Relaxed structures: TiNb3B4

In TiNb3B4, every Nb atom was replaced by Mo or Hf. Each began in the structure of TiNb3B4, and the atoms and the lattice relaxed within its symmetry.

TiNb3B4 (Pmm2), relaxed in optB86b-vdW (VASP):
{"group": "Pmm2", "cell": {"a": 3.141, "b": 3.287, "c": 8.71}, "sites": [["B", "1a", 0, 0, 0.7045], ["B", "1b", 0, 0.5, 0.1968], ["B", "1c", 0.5, 0, 0.5875], ["B", "1d", 0.5, 0.5, 0.0825], ["Nb", "1b", 0, 0.5, 0.4978], ["Nb", "1c", 0.5, 0, 0.2867], ["Nb", "1d", 0.5, 0.5, 0.7931], ["Ti", "1a", 0, 0, 0.998]]}

TiNb3B4 (Pmm2), relaxed in GAM (VASP):
{"group": "Pmm2", "cell": {"a": 3.12, "b": 3.22, "c": 8.587}, "sites": [["B", "1a", 0, 0, 0.7057], ["B", "1b", 0, 0.5, 0.1993], ["B", "1c", 0.5, 0, 0.5855], ["B", "1d", 0.5, 0.5, 0.0806], ["Nb", "1b", 0, 0.5, 0.4992], ["Nb", "1c", 0.5, 0, 0.2854], ["Nb", "1d", 0.5, 0.5, 0.7915], ["Ti", "1a", 0, 0, 0.9998]]}

TiNb3B4 (Pmm2), relaxed in r2SCAN+SOC (our DFT code):
{"group": "Pmm2", "cell": {"a": 3.137, "b": 3.281, "c": 8.708}, "sites": [["B", "1a", 0, 0, 0.7039], ["B", "1b", 0, 0.5, 0.1973], ["B", "1c", 0.5, 0, 0.5875], ["B", "1d", 0.5, 0.5, 0.0833], ["Nb", "1b", 0, 0.5, 0.4983], ["Nb", "1c", 0.5, 0, 0.2864], ["Nb", "1d", 0.5, 0.5, 0.792], ["Ti", "1a", 0, 0, 0.9983]]}

TiNb3B4 (Pmm2), relaxed in HSEsol+SOC (our DFT code):
{"group": "Pmm2", "cell": {"a": 3.114, "b": 3.25, "c": 8.613}, "sites": [["B", "1a", 0, 0, 0.7048], ["B", "1b", 0, 0.5, 0.1983], ["B", "1c", 0.5, 0, 0.5864], ["B", "1d", 0.5, 0.5, 0.0823], ["Nb", "1b", 0, 0.5, 0.4983], ["Nb", "1c", 0.5, 0, 0.2865], ["Nb", "1d", 0.5, 0.5, 0.7921], ["Ti", "1a", 0, 0, 0.9983]]}

TiMo3B4 (Pmm2), relaxed in PBEsol (our DFT code):
{"group": "Pmm2", "cell": {"a": 3.064, "b": 3.151, "c": 8.388}, "sites": [["B", "1a", 0, 0, 0.7064], ["B", "1b", 0, 0.5, 0.2007], ["B", "1c", 0.5, 0, 0.5841], ["B", "1d", 0.5, 0.5, 0.0824], ["Mo", "1b", 0, 0.5, 0.4972], ["Mo", "1c", 0.5, 0, 0.2884], ["Mo", "1d", 0.5, 0.5, 0.7895], ["Ti", "1a", 0, 0, 0.9984]]}

TiMo3B4 (Pmm2), relaxed in optB86b-vdW (VASP):
{"group": "Pmm2", "cell": {"a": 3.076, "b": 3.17, "c": 8.429}, "sites": [["B", "1a", 0, 0, 0.7065], ["B", "1b", 0, 0.5, 0.2005], ["B", "1c", 0.5, 0, 0.5842], ["B", "1d", 0.5, 0.5, 0.0825], ["Mo", "1b", 0, 0.5, 0.4969], ["Mo", "1c", 0.5, 0, 0.2887], ["Mo", "1d", 0.5, 0.5, 0.7898], ["Ti", "1a", 0, 0, 0.9981]]}

TiMo3B4 (Pmm2), relaxed in GAM (VASP):
{"group": "Pmm2", "cell": {"a": 3.061, "b": 3.116, "c": 8.34}, "sites": [["B", "1a", 0, 0, 0.7071], ["B", "1b", 0, 0.5, 0.2026], ["B", "1c", 0.5, 0, 0.5828], ["B", "1d", 0.5, 0.5, 0.0802], ["Mo", "1b", 0, 0.5, 0.4984], ["Mo", "1c", 0.5, 0, 0.287], ["Mo", "1d", 0.5, 0.5, 0.7895], ["Ti", "1a", 0, 0, 0.9993]]}

TiMo3B4 (Pmm2), relaxed in r2SCAN+SOC (our DFT code):
{"group": "Pmm2", "cell": {"a": 3.078, "b": 3.168, "c": 8.429}, "sites": [["B", "1a", 0, 0, 0.7062], ["B", "1b", 0, 0.5, 0.2006], ["B", "1c", 0.5, 0, 0.5841], ["B", "1d", 0.5, 0.5, 0.083], ["Mo", "1b", 0, 0.5, 0.4972], ["Mo", "1c", 0.5, 0, 0.2883], ["Mo", "1d", 0.5, 0.5, 0.7891], ["Ti", "1a", 0, 0, 0.9985]]}

TiMo3B4 (Pmm2), relaxed in HSE06 (our DFT code):
{"group": "Pmm2", "cell": {"a": 3.071, "b": 3.154, "c": 8.365}, "sites": [["B", "1a", 0, 0, 0.7067], ["B", "1b", 0, 0.5, 0.2017], ["B", "1c", 0.5, 0, 0.5836], ["B", "1d", 0.5, 0.5, 0.0823], ["Mo", "1b", 0, 0.5, 0.4967], ["Mo", "1c", 0.5, 0, 0.2882], ["Mo", "1d", 0.5, 0.5, 0.7888], ["Ti", "1a", 0, 0, 0.9989]]}

TiMo3B4 (Pmm2), relaxed in HSEsol+SOC (our DFT code):
{"group": "Pmm2", "cell": {"a": 3.058, "b": 3.137, "c": 8.325}, "sites": [["B", "1a", 0, 0, 0.7071], ["B", "1b", 0, 0.5, 0.2018], ["B", "1c", 0.5, 0, 0.5835], ["B", "1d", 0.5, 0.5, 0.0818], ["Mo", "1b", 0, 0.5, 0.4967], ["Mo", "1c", 0.5, 0, 0.2882], ["Mo", "1d", 0.5, 0.5, 0.7891], ["Ti", "1a", 0, 0, 0.9988]]}

TiHf3B4 (Pmm2), relaxed in PBEsol (our DFT code):
{"group": "Pmm2", "cell": {"a": 3.161, "b": 3.426, "c": 8.958}, "sites": [["B", "1a", 0, 0, 0.7038], ["B", "1b", 0, 0.5, 0.1899], ["B", "1c", 0.5, 0, 0.5928], ["B", "1d", 0.5, 0.5, 0.0796], ["Hf", "1b", 0, 0.5, 0.5019], ["Hf", "1c", 0.5, 0, 0.2809], ["Hf", "1d", 0.5, 0.5, 0.7951], ["Ti", "1a", 0, 0, 0.0031]]}

TiHf3B4 (Pmm2), relaxed in optB86b-vdW (VASP):
{"group": "Pmm2", "cell": {"a": 3.175, "b": 3.448, "c": 8.991}, "sites": [["B", "1a", 0, 0, 0.7041], ["B", "1b", 0, 0.5, 0.1903], ["B", "1c", 0.5, 0, 0.5923], ["B", "1d", 0.5, 0.5, 0.0793], ["Hf", "1b", 0, 0.5, 0.5016], ["Hf", "1c", 0.5, 0, 0.2812], ["Hf", "1d", 0.5, 0.5, 0.7953], ["Ti", "1a", 0, 0, 0.0027]]}

TiHf3B4 (Pmm2), relaxed in GAM (VASP):
{"group": "Pmm2", "cell": {"a": 3.162, "b": 3.386, "c": 8.887}, "sites": [["B", "1a", 0, 0, 0.7047], ["B", "1b", 0, 0.5, 0.1927], ["B", "1c", 0.5, 0, 0.5901], ["B", "1d", 0.5, 0.5, 0.0787], ["Hf", "1b", 0, 0.5, 0.5031], ["Hf", "1c", 0.5, 0, 0.2798], ["Hf", "1d", 0.5, 0.5, 0.7937], ["Ti", "1a", 0, 0, 0.0041]]}

TiHf3B4 (Pmm2), relaxed in r2SCAN+SOC (our DFT code):
{"group": "Pmm2", "cell": {"a": 3.178, "b": 3.451, "c": 8.993}, "sites": [["B", "1a", 0, 0, 0.7038], ["B", "1b", 0, 0.5, 0.1909], ["B", "1c", 0.5, 0, 0.592], ["B", "1d", 0.5, 0.5, 0.0797], ["Hf", "1b", 0, 0.5, 0.502], ["Hf", "1c", 0.5, 0, 0.281], ["Hf", "1d", 0.5, 0.5, 0.7945], ["Ti", "1a", 0, 0, 0.003]]}

TiHf3B4 (Pmm2), relaxed in HSE06 (our DFT code):
{"group": "Pmm2", "cell": {"a": 3.183, "b": 3.447, "c": 9.009}, "sites": [["B", "1a", 0, 0, 0.7042], ["B", "1b", 0, 0.5, 0.1898], ["B", "1c", 0.5, 0, 0.593], ["B", "1d", 0.5, 0.5, 0.0782], ["Hf", "1b", 0, 0.5, 0.5021], ["Hf", "1c", 0.5, 0, 0.2804], ["Hf", "1d", 0.5, 0.5, 0.7953], ["Ti", "1a", 0, 0, 0.0041]]}

TiHf3B4 (Pmm2), relaxed in HSEsol+SOC (our DFT code):
{"group": "Pmm2", "cell": {"a": 3.165, "b": 3.424, "c": 8.942}, "sites": [["B", "1a", 0, 0, 0.7044], ["B", "1b", 0, 0.5, 0.1905], ["B", "1c", 0.5, 0, 0.5924], ["B", "1d", 0.5, 0.5, 0.0782], ["Hf", "1b", 0, 0.5, 0.5019], ["Hf", "1c", 0.5, 0, 0.2806], ["Hf", "1d", 0.5, 0.5, 0.7952], ["Ti", "1a", 0, 0, 0.0039]]}

TiMo3B4 (Pmm2), held on the lattice of TiNb3B4, relaxed in r2SCAN (our DFT code):
{"group": "Pmm2", "cell": {"a": 3.137, "b": 3.281, "c": 8.708}, "sites": [["B", "1a", 0, 0, 0.7041], ["B", "1b", 0, 0.5, 0.2004], ["B", "1c", 0.5, 0, 0.5844], ["B", "1d", 0.5, 0.5, 0.0865], ["Mo", "1b", 0, 0.5, 0.4982], ["Mo", "1c", 0.5, 0, 0.2879], ["Mo", "1d", 0.5, 0.5, 0.7858], ["Ti", "1a", 0, 0, 0.9997]]}

TiMo3B4 (Pmm2), held on the lattice of TiNb3B4, relaxed in PBEsol (our DFT code):
{"group": "Pmm2", "cell": {"a": 3.123, "b": 3.26, "c": 8.649}, "sites": [["B", "1a", 0, 0, 0.7046], ["B", "1b", 0, 0.5, 0.2008], ["B", "1c", 0.5, 0, 0.5842], ["B", "1d", 0.5, 0.5, 0.0854], ["Mo", "1b", 0, 0.5, 0.498], ["Mo", "1c", 0.5, 0, 0.288], ["Mo", "1d", 0.5, 0.5, 0.7863], ["Ti", "1a", 0, 0, 0.9996]]}

TiMo3B4 (Pmm2), held on the lattice of TiNb3B4, relaxed in optB86b-vdW (VASP):
{"group": "Pmm2", "cell": {"a": 3.141, "b": 3.287, "c": 8.711}, "sites": [["B", "1a", 0, 0, 0.7046], ["B", "1b", 0, 0.5, 0.2004], ["B", "1c", 0.5, 0, 0.5843], ["B", "1d", 0.5, 0.5, 0.0857], ["Mo", "1b", 0, 0.5, 0.4977], ["Mo", "1c", 0.5, 0, 0.2884], ["Mo", "1d", 0.5, 0.5, 0.7865], ["Ti", "1a", 0, 0, 0.9993]]}

TiMo3B4 (Pmm2), held on the lattice of TiNb3B4, relaxed in GAM (VASP):
{"group": "Pmm2", "cell": {"a": 3.12, "b": 3.219, "c": 8.587}, "sites": [["B", "1a", 0, 0, 0.7055], ["B", "1b", 0, 0.5, 0.203], ["B", "1c", 0.5, 0, 0.5828], ["B", "1d", 0.5, 0.5, 0.0823], ["Mo", "1b", 0, 0.5, 0.4994], ["Mo", "1c", 0.5, 0, 0.2863], ["Mo", "1d", 0.5, 0.5, 0.7871], ["Ti", "1a", 0, 0, 0.0006]]}

TiMo3B4 (Pmm2), held on the lattice of TiNb3B4, relaxed in r2SCAN+SOC (our DFT code):
{"group": "Pmm2", "cell": {"a": 3.137, "b": 3.281, "c": 8.708}, "sites": [["B", "1a", 0, 0, 0.7041], ["B", "1b", 0, 0.5, 0.2004], ["B", "1c", 0.5, 0, 0.5843], ["B", "1d", 0.5, 0.5, 0.0865], ["Mo", "1b", 0, 0.5, 0.4982], ["Mo", "1c", 0.5, 0, 0.2879], ["Mo", "1d", 0.5, 0.5, 0.7857], ["Ti", "1a", 0, 0, 0.9998]]}

TiMo3B4 (Pmm2), held on the lattice of TiNb3B4, relaxed in HSE06 (our DFT code):
{"group": "Pmm2", "cell": {"a": 3.126, "b": 3.267, "c": 8.656}, "sites": [["B", "1a", 0, 0, 0.7045], ["B", "1b", 0, 0.5, 0.2011], ["B", "1c", 0.5, 0, 0.5839], ["B", "1d", 0.5, 0.5, 0.0861], ["Mo", "1b", 0, 0.5, 0.4976], ["Mo", "1c", 0.5, 0, 0.288], ["Mo", "1d", 0.5, 0.5, 0.7855], ["Ti", "1a", 0, 0, 0.0003]]}

TiMo3B4 (Pmm2), held on the lattice of TiNb3B4, relaxed in HSEsol+SOC (our DFT code):
{"group": "Pmm2", "cell": {"a": 3.114, "b": 3.25, "c": 8.613}, "sites": [["B", "1a", 0, 0, 0.705], ["B", "1b", 0, 0.5, 0.2013], ["B", "1c", 0.5, 0, 0.5836], ["B", "1d", 0.5, 0.5, 0.0853], ["Mo", "1b", 0, 0.5, 0.4976], ["Mo", "1c", 0.5, 0, 0.288], ["Mo", "1d", 0.5, 0.5, 0.7859], ["Ti", "1a", 0, 0, 0.0002]]}
